Relaxed structures: Fm-3m HfN(100) on I4/mcm Cr5B3(101)

9 cells of HfN(100) on 3 of Cr5B3(101), with [011] along [1-3-1]; the film is strained by +3.1% and −3.8% in the plane and +0.3% along its normal. The learned potential PET-MAD placed the film on the substrate, for up to three pairs of terminations. DFT then relaxed up to 6 Å on each side of the interface, with the rest of the substrate held and the rest of the film rigid, and the same atoms of each slab alone.

The interface (45 B, 75 Cr, 54 Hf and 54 N atoms), relaxed in r2SCAN+rVV10:
228
Lattice="8.1065 5.6114 0 -8.1065 5.6114 0 0 0 38.4" pbc="T T F"
Cr -3.66 2.648 6.978
Cr 1.744 2.648 6.978
Cr -0.958 8.259 6.978
B -4.759 4.439 7.068
B 0.645 4.439 7.068
B 6.05 4.439 7.068
Cr -0.822 2.998 7.68
Cr -2.75 4.586 7.675
Cr 2.654 4.586 7.675
Cr -3.524 8.609 7.68
Cr 1.88 8.609 7.68
Cr -0.048 10.197 7.675
Cr -4.45 6.455 7.859
Cr 0.954 6.455 7.859
Cr 6.358 6.455 7.859
B -6.081 5.104 7.952
B -0.676 5.104 7.952
B 4.728 5.104 7.952
Cr 0.922 1.318 8.489
Cr -1.78 6.929 8.489
Cr 3.624 6.929 8.489
B -2.674 2.587 8.859
B 2.731 2.587 8.859
B 0.028 8.198 8.859
Cr -4.482 3.935 9.166
Cr 0.922 3.935 9.166
Cr -1.78 9.547 9.166
B -3.316 5.728 9.435
B 2.088 5.728 9.435
B 7.492 5.728 9.435
Cr -1.744 4.347 9.845
Cr 3.66 4.347 9.845
Cr 0.958 9.958 9.845
Cr -5.4 6.028 9.959
Cr 0.004 6.028 9.959
Cr 5.409 6.028 9.959
Cr -0.914 2.138 10.133
Cr -3.616 7.749 10.133
Cr 1.789 7.749 10.133
B 0.648 0.727 10.542
B -2.054 6.338 10.542
B 3.35 6.338 10.542
Cr -3.626 2.539 10.859
Cr 1.778 2.539 10.859
Cr -0.924 8.151 10.859
B -5.403 3.88 11.178
B 0.001 3.88 11.178
B 5.405 3.88 11.178
Cr -3.623 5.211 11.495
Cr 1.782 5.211 11.495
Cr 7.186 5.211 11.495
B -4.766 7.012 11.796
B 0.638 7.012 11.796
B 6.042 7.012 11.796
Cr -6.331 5.612 12.236
Cr -0.926 5.612 12.236
Cr 4.478 5.612 12.236
Cr 0 1.708 12.355
Cr -2.702 7.319 12.355
Cr 2.702 7.319 12.355
Cr -1.776 3.415 12.474
Cr 3.629 3.415 12.474
Cr 0.926 9.027 12.474
B 2.064 2.015 12.914
B -0.638 7.626 12.914
B 4.766 7.626 12.914
Cr -4.469 3.826 13.205
Cr 0.94 3.828 13.224
Cr -1.787 9.425 13.252
B 2.712 5.163 13.549
B -0.01 10.77 13.542
B -2.696 5.175 13.565
Cr 6.327 6.5 13.847
Cr -4.49 6.509 13.87
Cr 0.915 6.501 13.863
B -0.627 2.715 14.14
B 2.072 8.316 14.128
B -3.344 8.281 14.218
Cr 0.914 1.294 14.587
Cr -1.767 6.914 14.643
Cr 3.637 6.906 14.582
Cr -2.689 3.061 14.693
Cr -0.012 8.623 14.734
Cr 2.71 3.002 14.751
Cr -6.358 4.698 14.832
Cr -0.921 4.722 14.884
Cr 4.475 4.687 14.861
B -4.756 3.339 15.228
B 0.634 3.335 15.272
B -2.097 8.91 15.333
Cr 1.807 5.105 15.607
Cr 7.165 5.096 15.597
Cr -3.603 5.119 15.66
B 5.436 6.429 15.9
B -5.41 6.465 15.873
B 0.02 6.451 15.991
Cr -0.96 2.221 16.146
Cr 1.78 7.814 16.127
Cr -3.64 7.784 16.37
B -2 4.004 16.693
B 3.383 3.981 16.699
B 0.634 9.574 16.692
Cr -3.551 2.613 16.828
Cr 1.789 2.629 16.895
Cr -7.272 6.016 17.023
Cr 3.59 6.067 16.986
Cr -0.972 8.229 16.974
Cr -5.38 4.251 17.06
Cr 0.068 4.344 17.137
Cr 5.397 4.331 17.182
Cr -1.815 6.034 17.241
B -3.316 4.57 17.733
B 2.122 4.588 17.721
B -0.61 10.227 17.718
B 0.004 2.165 17.881
Cr 6.368 6.371 17.925
Cr 1.205 6.5 17.946
B 2.825 7.886 17.888
Cr -4.898 6.128 17.997
B -2.661 7.766 18.434
Hf -1.662 3.281 19.142
Hf 3.121 2.661 19.55
Hf 3.951 6.835 19.719
Hf 0.424 0.721 19.795
Hf 5.894 4.375 19.82
Hf -0.53 7.428 19.81
Hf 2.187 9.327 19.753
Hf 1.156 4.877 19.966
Hf -3.192 5.606 19.979
N -5.402 6.002 20.024
N 6.223 6.607 20.007
N 1.631 7.077 20.047
N -2.775 7.839 20.026
N 1.007 2.757 20.234
N -3.703 3.396 20.191
N 3.591 4.674 20.19
N -1.037 5.185 20.202
N 0.005 9.662 20.152
N 0.397 0.624 22.224
N 5.804 4.385 22.21
Hf -5.458 5.947 22.211
Hf 6.257 6.587 22.182
N 3.979 6.849 22.238
Hf 1.715 7.165 22.23
N -0.516 7.476 22.21
N 2.194 9.358 22.197
N 3.124 2.5 22.288
Hf 0.826 2.793 22.304
Hf -3.663 3.409 22.272
Hf 3.559 4.671 22.269
N 1.279 4.983 22.275
Hf -0.991 5.267 22.305
N -3.229 5.617 22.266
Hf -2.752 7.81 22.285
Hf -0.052 9.676 22.268
N -1.417 3.107 22.365
Hf 5.806 4.363 24.541
Hf -3.219 5.615 24.548
N -5.465 5.927 24.534
N 6.244 6.547 24.529
N 1.748 7.171 24.54
Hf -0.511 7.492 24.542
Hf 2.186 9.353 24.544
Hf 0.393 0.618 24.553
Hf 3.095 2.497 24.564
N 0.841 2.805 24.586
Hf -1.421 3.109 24.587
N -3.666 3.427 24.573
N 3.545 4.677 24.571
Hf 1.287 4.994 24.555
N -0.968 5.293 24.588
Hf 3.994 6.859 24.556
N -2.768 7.795 24.551
N -0.056 9.669 24.564
N 0.391 0.623 26.82
N 3.093 2.494 26.82
Hf 0.841 2.806 26.82
N -1.41 3.117 26.82
Hf -3.662 3.429 26.82
N 5.795 4.364 26.82
Hf 3.544 4.676 26.82
N 1.292 4.988 26.82
Hf -0.96 5.3 26.82
N -3.212 5.611 26.82
Hf -5.464 5.923 26.82
Hf 6.246 6.547 26.82
N 3.994 6.858 26.82
Hf 1.742 7.17 26.82
N -0.51 7.482 26.82
Hf -2.761 7.794 26.82
N 2.192 9.352 26.82
Hf -0.059 9.664 26.82
Hf 0.391 0.623 29.071
Hf 3.093 2.494 29.071
N 0.84 2.805 29.094
Hf -1.411 3.117 29.071
N -3.664 3.429 29.094
Hf 5.795 4.364 29.071
N 3.542 4.676 29.094
Hf 1.291 4.988 29.071
N -0.962 5.299 29.094
Hf -3.212 5.611 29.071
N -5.465 5.923 29.094
N 6.244 6.546 29.094
Hf 3.993 6.858 29.071
N 1.741 7.17 29.094
Hf -0.51 7.482 29.071
N -2.763 7.793 29.094
Hf 2.192 9.352 29.071
N -0.061 9.664 29.094
Hf 0.839 2.807 31.235
Hf -3.664 3.43 31.235
Hf 3.541 4.677 31.235
Hf -0.962 5.301 31.235
Hf -5.466 5.924 31.235
Hf 6.243 6.548 31.235
Hf 1.74 7.171 31.235
Hf -2.764 7.795 31.235
Hf -0.062 9.665 31.235
N 0.388 0.623 31.43
N 3.09 2.494 31.43
N -1.413 3.117 31.43
N 5.792 4.364 31.43
N 1.289 4.987 31.43
N -3.215 5.611 31.43
N 3.991 6.858 31.43
N -0.513 7.481 31.43
N 2.189 9.352 31.43

The strained slab of Fm-3m HfN(100) alone (54 Hf and 54 N atoms), relaxed in r2SCAN+rVV10:
108
Lattice="8.1065 5.6114 0 -8.1065 5.6114 0 0 0 25.6" pbc="T T F"
N 0.867 2.82 7.098
N -3.637 3.444 7.098
N 3.569 4.691 7.098
N -0.935 5.314 7.098
N -5.438 5.938 7.098
N 6.271 6.561 7.098
N 1.768 7.185 7.098
N -2.736 7.808 7.098
N -0.034 9.679 7.098
Hf 0.416 0.638 7.267
Hf 3.119 2.508 7.267
Hf -1.385 3.132 7.267
Hf 5.821 4.379 7.267
Hf 1.317 5.002 7.267
Hf -3.186 5.626 7.267
Hf 4.019 6.873 7.267
Hf -0.484 7.496 7.267
Hf 2.218 9.367 7.267
N 0.416 0.638 9.364
N 3.119 2.509 9.364
N -1.385 3.132 9.364
N 5.821 4.379 9.364
N 1.317 5.003 9.364
N -3.186 5.626 9.364
N 4.019 6.873 9.364
N -0.484 7.497 9.364
N 2.218 9.367 9.364
Hf 0.867 2.821 9.467
Hf -3.637 3.444 9.467
Hf 3.569 4.691 9.467
Hf -0.935 5.314 9.467
Hf -5.438 5.938 9.467
Hf 6.271 6.561 9.467
Hf 1.767 7.185 9.467
Hf -2.736 7.808 9.467
Hf -0.034 9.679 9.467
Hf 0.416 0.639 11.628
Hf 3.119 2.509 11.628
Hf -1.385 3.132 11.628
Hf 5.821 4.379 11.628
Hf 1.317 5.003 11.628
Hf -3.187 5.626 11.628
Hf 4.019 6.873 11.628
Hf -0.484 7.497 11.628
Hf 2.218 9.367 11.628
N 0.867 2.821 11.733
N -3.637 3.444 11.733
N 3.569 4.691 11.733
N -0.935 5.315 11.733
N -5.438 5.938 11.733
N 6.271 6.562 11.733
N 1.768 7.185 11.733
N -2.736 7.809 11.733
N -0.034 9.679 11.733
N 0.416 0.639 13.924
N 3.119 2.509 13.924
Hf 0.867 2.821 13.924
N -1.385 3.133 13.924
Hf -3.637 3.444 13.924
N 5.821 4.38 13.924
Hf 3.569 4.691 13.924
N 1.317 5.003 13.924
Hf -0.935 5.315 13.924
N -3.187 5.626 13.924
Hf -5.438 5.938 13.924
Hf 6.271 6.562 13.924
N 4.019 6.873 13.924
Hf 1.767 7.185 13.924
N -0.484 7.497 13.924
Hf -2.736 7.809 13.924
N 2.218 9.367 13.924
Hf -0.034 9.679 13.924
Hf 0.416 0.638 16.174
Hf 3.118 2.509 16.174
N 0.865 2.82 16.197
Hf -1.385 3.133 16.174
N -3.638 3.444 16.197
Hf 5.82 4.379 16.174
N 3.567 4.691 16.197
Hf 1.317 5.003 16.174
N -0.936 5.314 16.197
Hf -3.187 5.626 16.174
N -5.44 5.938 16.197
N 6.27 6.561 16.197
Hf 4.019 6.873 16.174
N 1.766 7.185 16.197
Hf -0.485 7.497 16.174
N -2.738 7.808 16.197
Hf 2.217 9.367 16.174
N -0.035 9.679 16.197
Hf 0.864 2.822 18.338
Hf -3.639 3.445 18.338
Hf 3.567 4.692 18.338
Hf -0.937 5.316 18.338
Hf -5.44 5.939 18.338
Hf 6.269 6.563 18.338
Hf 1.765 7.186 18.338
Hf -2.738 7.81 18.338
Hf -0.036 9.68 18.338
N 0.413 0.638 18.534
N 3.115 2.509 18.534
N -1.388 3.132 18.534
N 5.818 4.379 18.534
N 1.314 5.003 18.534
N -3.19 5.626 18.534
N 4.016 6.873 18.534
N -0.487 7.497 18.534
N 2.215 9.367 18.534

The interface (45 B, 75 Cr, 54 Hf and 54 N atoms), relaxed in r2SCAN+rVV10:
228
Lattice="8.1065 5.6114 0 -8.1065 5.6114 0 0 0 38.4" pbc="T T F"
Cr 1 1.423 7.03
Cr -1.702 7.034 7.03
Cr 3.702 7.034 7.03
B -2.696 2.552 7.369
B 2.708 2.552 7.369
B 0.006 8.163 7.369
Cr -4.35 3.882 7.624
Cr 1.055 3.882 7.624
Cr -1.648 9.494 7.624
B -3.306 5.748 7.748
B 2.098 5.748 7.748
B 7.502 5.748 7.748
Cr -1.808 4.319 8.245
Cr 3.596 4.319 8.245
Cr -5.401 6.105 8.213
Cr 0.003 6.105 8.213
Cr 5.408 6.105 8.213
Cr 0.894 9.931 8.245
Cr -0.9 2.149 8.48
Cr -3.603 7.761 8.48
Cr 1.802 7.761 8.48
B 0.652 0.722 8.91
B -2.05 6.333 8.91
B 3.354 6.333 8.91
Cr -3.665 2.607 9.289
Cr 1.739 2.607 9.289
Cr -0.963 8.218 9.289
B -5.428 3.925 9.52
B -0.024 3.925 9.52
B 5.381 3.925 9.52
Cr -3.621 5.234 9.854
Cr 1.784 5.234 9.854
Cr 7.188 5.234 9.854
B -4.777 7.018 10.139
B 0.628 7.018 10.139
B 6.032 7.018 10.139
Cr -6.327 5.626 10.572
Cr -0.923 5.626 10.572
Cr 4.481 5.625 10.572
Cr -0.008 1.718 10.722
Cr -2.711 7.329 10.722
Cr 2.694 7.329 10.722
Cr -1.781 3.427 10.836
Cr 3.623 3.427 10.836
Cr 0.921 9.038 10.836
B 2.063 2.018 11.285
B -0.639 7.629 11.285
B 4.766 7.629 11.285
Cr -4.482 3.845 11.581
Cr 0.922 3.845 11.581
Cr -1.78 9.456 11.581
B -2.696 5.173 11.888
B 2.708 5.173 11.888
B 0.006 10.785 11.888
Cr -4.478 6.504 12.212
Cr 0.926 6.504 12.212
Cr 6.331 6.504 12.212
B -0.638 2.702 12.517
B -3.34 8.313 12.517
B 2.064 8.313 12.517
Cr 0.926 1.302 12.957
Cr -1.776 6.913 12.957
Cr 3.629 6.913 12.957
Cr -2.702 3.009 13.076
Cr 2.702 3.009 13.076
Cr 0 8.62 13.076
Cr -6.335 4.724 13.196
Cr -0.915 4.718 13.196
Cr 4.481 4.713 13.212
B -4.769 3.327 13.638
B 0.64 3.318 13.626
B -2.06 8.921 13.653
Cr -3.623 5.121 13.934
Cr 1.794 5.103 13.944
Cr 7.179 5.106 13.951
B 0.009 6.468 14.232
B 5.381 6.465 14.243
B -5.397 6.455 14.283
Cr -0.922 2.19 14.548
Cr -3.604 7.787 14.599
Cr 1.797 7.821 14.591
B -2.057 4 14.879
B 3.359 3.982 14.919
B 0.64 9.601 14.919
Cr -3.644 2.593 15.3
Cr 1.774 2.575 15.286
Cr -0.905 8.189 15.347
Cr 0.017 4.274 15.453
Cr 5.409 4.287 15.484
Cr -5.419 4.356 15.455
Cr -7.185 5.998 15.558
Cr -1.731 6.013 15.597
Cr 3.619 6.019 15.623
B -3.308 4.632 15.973
B 2.114 4.587 16.025
B -0.608 10.23 16.049
Cr 0.986 6.389 16.207
Cr 6.3 6.407 16.226
Cr -4.455 6.433 16.38
B -0.065 2.134 16.599
B -2.64 7.719 16.721
B 2.681 7.762 16.723
Cr 3.621 3.435 16.939
Cr -1.787 3.455 16.867
Cr 0.905 9.096 16.976
B -0.599 5.205 17.379
B 4.707 5.306 17.375
Cr -4.503 3.964 17.498
B -6.105 5.265 17.549
Cr 1.79 1.705 17.603
Cr 0.958 3.795 17.605
Cr -1.836 9.537 17.622
Cr -2.63 5.615 17.762
Cr -0.085 0.134 17.868
Cr -0.703 7.284 17.903
Cr 4.497 7.455 17.907
Cr 2.721 5.427 18.016
B 0.803 5.941 18.061
B 6.041 6.048 18.122
B -4.643 6.124 18.565
Hf -1.315 2.41 19.465
Hf 2.067 7.557 19.492
Hf 3.031 3.143 19.746
Hf -0.422 9.371 19.915
N 0.834 2.876 20.003
Hf -4.015 4.229 20.02
Hf 0.278 5.033 20.006
Hf 4.881 5.56 19.982
Hf -6.703 6.157 20.007
Hf -2.367 6.967 20.039
N -1.865 4.639 20.134
N 2.684 5.341 20.094
N 7.333 5.954 20.13
N -4.528 6.512 20.122
N -0.163 7.236 20.12
N 4.492 7.74 20.074
N -2.77 9.056 20.119
N 1.774 9.591 20.268
N 3.091 3.113 22.215
N -1.384 2.48 22.284
Hf 0.858 2.818 22.27
N -4.088 4.336 22.292
Hf -1.865 4.643 22.341
N 0.399 4.997 22.266
Hf 2.651 5.311 22.259
N 4.933 5.599 22.265
Hf 7.183 5.936 22.289
N -6.794 6.234 22.295
Hf -4.545 6.547 22.346
N -2.297 6.849 22.278
Hf -0.052 7.181 22.32
N 2.199 7.464 22.298
Hf 4.472 7.756 22.292
Hf -2.78 9.042 22.349
N -0.502 9.361 22.29
Hf 1.797 9.619 22.356
Hf -1.39 2.483 24.586
N 0.856 2.798 24.569
Hf 3.11 3.116 24.561
Hf -4.083 4.355 24.578
N -1.835 4.661 24.61
Hf 0.405 4.979 24.565
N 2.654 5.295 24.57
Hf 4.912 5.6 24.569
N 7.163 5.916 24.573
Hf -6.799 6.234 24.575
N -4.557 6.539 24.603
Hf -2.299 6.85 24.563
N -0.034 7.163 24.589
Hf 2.211 7.469 24.593
N 4.462 7.781 24.581
N -2.743 9.035 24.612
Hf -0.501 9.342 24.581
N 1.758 9.653 24.625
N -1.394 2.485 26.844
Hf 0.858 2.797 26.844
N 3.11 3.108 26.844
N -4.096 4.356 26.844
Hf -1.844 4.667 26.844
N 0.408 4.979 26.844
Hf 2.659 5.291 26.844
N 4.911 5.603 26.844
Hf 7.163 5.914 26.844
N -6.798 6.226 26.844
Hf -4.546 6.538 26.844
N -2.294 6.85 26.844
Hf -0.043 7.161 26.844
N 2.209 7.473 26.844
Hf 4.461 7.785 26.844
Hf -2.745 9.032 26.844
N -0.493 9.343 26.844
Hf 1.759 9.655 26.844
Hf -1.393 2.485 29.095
N 0.859 2.796 29.117
Hf 3.11 3.108 29.095
Hf -4.096 4.356 29.095
N -1.843 4.667 29.117
Hf 0.408 4.979 29.095
N 2.661 5.29 29.117
Hf 4.912 5.602 29.095
N 7.165 5.914 29.117
Hf -6.798 6.226 29.095
N -4.545 6.537 29.117
Hf -2.294 6.849 29.095
N -0.041 7.161 29.117
Hf 2.209 7.473 29.095
N 4.462 7.784 29.117
N -2.743 9.031 29.117
Hf -0.493 9.343 29.095
N 1.76 9.655 29.117
Hf 0.86 2.798 31.258
Hf -1.842 4.668 31.258
Hf 2.662 5.292 31.258
Hf 7.165 5.915 31.258
Hf -4.544 6.539 31.258
Hf -0.04 7.162 31.258
Hf 4.463 7.786 31.258
Hf -2.743 9.033 31.258
Hf 1.761 9.656 31.258
N -1.391 2.485 31.454
N 3.113 3.108 31.454
N -4.093 4.355 31.454
N 0.411 4.979 31.454
N 4.914 5.602 31.454
N -6.795 6.226 31.454
N -2.291 6.849 31.454
N 2.212 7.473 31.454
N -0.49 9.343 31.454

The interface (45 B, 75 Cr, 54 Hf and 54 N atoms), relaxed in r2SCAN+rVV10:
228
Lattice="8.1065 5.6114 0 -8.1065 5.6114 0 0 0 38.4" pbc="T T F"
B -2.597 2.636 7.005
B 2.807 2.636 7.005
B 0.105 8.248 7.005
Cr -4.307 3.908 7.168
Cr 1.097 3.908 7.168
Cr -1.605 9.519 7.168
B -3.322 5.729 7.347
B 2.083 5.729 7.347
B 7.487 5.729 7.347
Cr -5.345 6.052 7.817
Cr 0.06 6.052 7.817
Cr 5.464 6.052 7.817
Cr -1.805 4.357 7.852
Cr 3.599 4.357 7.852
Cr 0.897 9.968 7.852
Cr -0.966 2.131 8.108
Cr -3.668 7.743 8.108
Cr 1.736 7.743 8.108
B 0.666 0.782 8.276
B -2.036 6.394 8.276
B 3.368 6.394 8.276
Cr -3.649 2.588 8.792
Cr 1.755 2.588 8.792
Cr -0.947 8.199 8.792
B -5.418 3.92 9.062
B -0.014 3.92 9.062
B 5.39 3.92 9.062
Cr -3.623 5.237 9.42
Cr 1.781 5.237 9.42
Cr 7.186 5.237 9.42
B -4.783 7.01 9.706
B 0.621 7.01 9.706
B 6.026 7.01 9.706
Cr -6.352 5.637 10.103
Cr -0.948 5.637 10.103
Cr 4.457 5.637 10.103
Cr 0.003 1.706 10.253
Cr -2.699 7.317 10.253
Cr 2.705 7.317 10.253
Cr -1.782 3.433 10.384
Cr 3.623 3.433 10.384
Cr 0.921 9.044 10.384
B 2.062 2.021 10.823
B -0.641 7.632 10.823
B 4.764 7.632 10.823
Cr -4.482 3.844 11.117
Cr 0.922 3.844 11.117
Cr -1.78 9.456 11.117
B -2.697 5.176 11.436
B 2.707 5.176 11.436
B 0.005 10.787 11.436
Cr -4.48 6.507 11.762
Cr 0.924 6.507 11.762
Cr 6.328 6.507 11.762
B -0.638 2.702 12.06
B -3.34 8.313 12.06
B 2.064 8.313 12.06
Cr 0.926 1.302 12.5
Cr -1.776 6.913 12.5
Cr 3.629 6.913 12.5
Cr -2.702 3.009 12.619
Cr 2.702 3.009 12.619
Cr 0 8.62 12.619
Cr -6.331 4.716 12.738
Cr -0.926 4.716 12.738
Cr 4.478 4.716 12.738
B -4.772 3.315 13.192
B 0.638 3.319 13.169
B -2.065 8.934 13.189
Cr -3.634 5.099 13.502
Cr 1.782 5.106 13.484
Cr 7.177 5.112 13.494
B -5.39 6.458 13.801
B -0.015 6.457 13.796
B 5.391 6.461 13.814
Cr -0.938 2.192 14.088
Cr -3.621 7.81 14.118
Cr 1.78 7.798 14.129
B 0.645 9.595 14.444
B -2.084 3.976 14.456
B 3.359 4.003 14.457
Cr 1.812 2.593 14.823
Cr -3.667 2.587 14.899
Cr -0.924 8.21 14.861
Cr -5.396 4.284 15.043
Cr -0.007 4.298 14.969
Cr 5.411 4.316 15.043
Cr -7.147 5.981 15.08
Cr -1.799 5.974 15.118
Cr 3.639 6.005 15.183
B -3.335 4.605 15.618
B 2.105 4.624 15.556
B -0.61 10.24 15.556
Cr -4.439 6.379 15.819
Cr 0.918 6.368 15.776
Cr 6.312 6.41 15.844
B 0.009 2.143 16.023
B -2.702 7.796 16.114
B 2.623 7.731 16.27
Cr -1.831 3.423 16.525
Cr 0.908 9.121 16.528
Cr 3.624 3.495 16.567
B -0.747 5.183 16.878
B -6.092 5.229 17.037
B 4.776 5.269 17.044
Cr 0.934 3.867 17.06
Cr 1.872 1.728 17.156
Cr -0.927 7.261 17.236
Cr -1.711 9.523 17.205
Cr 0.024 0.196 17.29
Cr -4.455 3.869 17.292
Cr 4.505 7.311 17.337
Cr -2.716 5.627 17.542
Cr 2.672 5.662 17.525
B 0.592 5.748 17.687
B -4.776 5.968 17.818
B 6.142 6.009 17.888
Cr -0.693 2.297 18.042
Cr -3.626 7.733 18.077
Cr 1.09 7.562 18.167
Hf 4.712 4.714 19.514
Hf 1.133 9.805 19.512
Hf 1.97 2.773 19.684
Hf -2.547 3.349 19.732
Hf 0.17 5.242 19.829
Hf -1.52 7.824 19.907
N -0.295 3.037 20.026
Hf 2.983 7.215 20.02
Hf -0.76 0.799 20.079
N 2.51 4.945 20.056
N -2.053 5.516 20.068
Hf -4.304 5.839 20.071
N 0.744 7.561 20.121
N -3.82 8.11 20.057
N -4.76 3.74 20.194
N -1.129 9.899 20.189
N -6.504 6.215 20.265
N 5.112 6.79 20.273
N 2.008 2.782 22.25
N 0.218 5.269 22.193
N -0.694 0.903 22.327
Hf -0.248 3.091 22.269
N -2.494 3.396 22.255
N 4.702 4.642 22.309
Hf 2.465 4.944 22.262
Hf -2.033 5.569 22.301
N -4.286 5.909 22.311
Hf -6.551 6.205 22.348
N 2.901 7.141 22.288
Hf 0.668 7.479 22.261
N -1.589 7.751 22.253
Hf -3.837 8.11 22.255
N 1.105 9.644 22.346
Hf -1.147 9.93 22.347
Hf -4.752 3.717 22.367
Hf 5.134 6.82 22.365
Hf -0.697 0.913 24.582
Hf 2.009 2.787 24.579
N -0.237 3.089 24.584
Hf -2.489 3.405 24.582
N -4.75 3.711 24.633
Hf 4.703 4.64 24.598
N 2.46 4.956 24.577
Hf 0.205 5.266 24.555
N -2.042 5.582 24.59
Hf -4.283 5.894 24.573
N -6.545 6.206 24.63
N 5.162 6.824 24.636
Hf 2.908 7.133 24.576
N 0.659 7.452 24.583
Hf -1.59 7.756 24.571
N -3.846 8.077 24.576
Hf 1.106 9.632 24.61
N -1.147 9.944 24.623
N -0.692 0.904 26.855
N 2.01 2.774 26.855
Hf -0.242 3.086 26.855
N -2.494 3.398 26.855
Hf -4.745 3.709 26.855
N 4.712 4.645 26.855
Hf 2.46 4.956 26.855
N 0.208 5.268 26.855
Hf -2.043 5.58 26.855
N -4.295 5.892 26.855
Hf -6.547 6.203 26.855
Hf 5.162 6.827 26.855
N 2.911 7.139 26.855
Hf 0.659 7.45 26.855
N -1.593 7.762 26.855
Hf -3.845 8.074 26.855
N 1.109 9.633 26.855
Hf -1.142 9.944 26.855
Hf -0.693 0.904 29.106
Hf 2.01 2.774 29.106
N -0.243 3.085 29.129
Hf -2.494 3.398 29.106
N -4.747 3.709 29.129
Hf 4.712 4.645 29.106
N 2.459 4.956 29.129
Hf 0.208 5.268 29.106
N -2.045 5.579 29.129
Hf -4.295 5.892 29.106
N -6.548 6.203 29.129
N 5.161 6.826 29.129
Hf 2.91 7.139 29.106
N 0.657 7.45 29.129
Hf -1.593 7.762 29.106
N -3.846 8.073 29.129
Hf 1.109 9.633 29.106
N -1.144 9.944 29.129
Hf -0.244 3.087 31.27
Hf -4.748 3.711 31.27
Hf 2.458 4.957 31.27
Hf -2.046 5.581 31.27
Hf -6.549 6.205 31.27
Hf 5.16 6.828 31.27
Hf 0.657 7.451 31.27
Hf -3.847 8.075 31.27
Hf -1.145 9.945 31.27
N -0.695 0.903 31.465
N 2.007 2.774 31.465
N -2.497 3.397 31.465
N 4.709 4.644 31.465
N 0.205 5.268 31.465
N -4.298 5.891 31.465
N 2.908 7.138 31.465
N -1.596 7.762 31.465
N 1.106 9.632 31.465
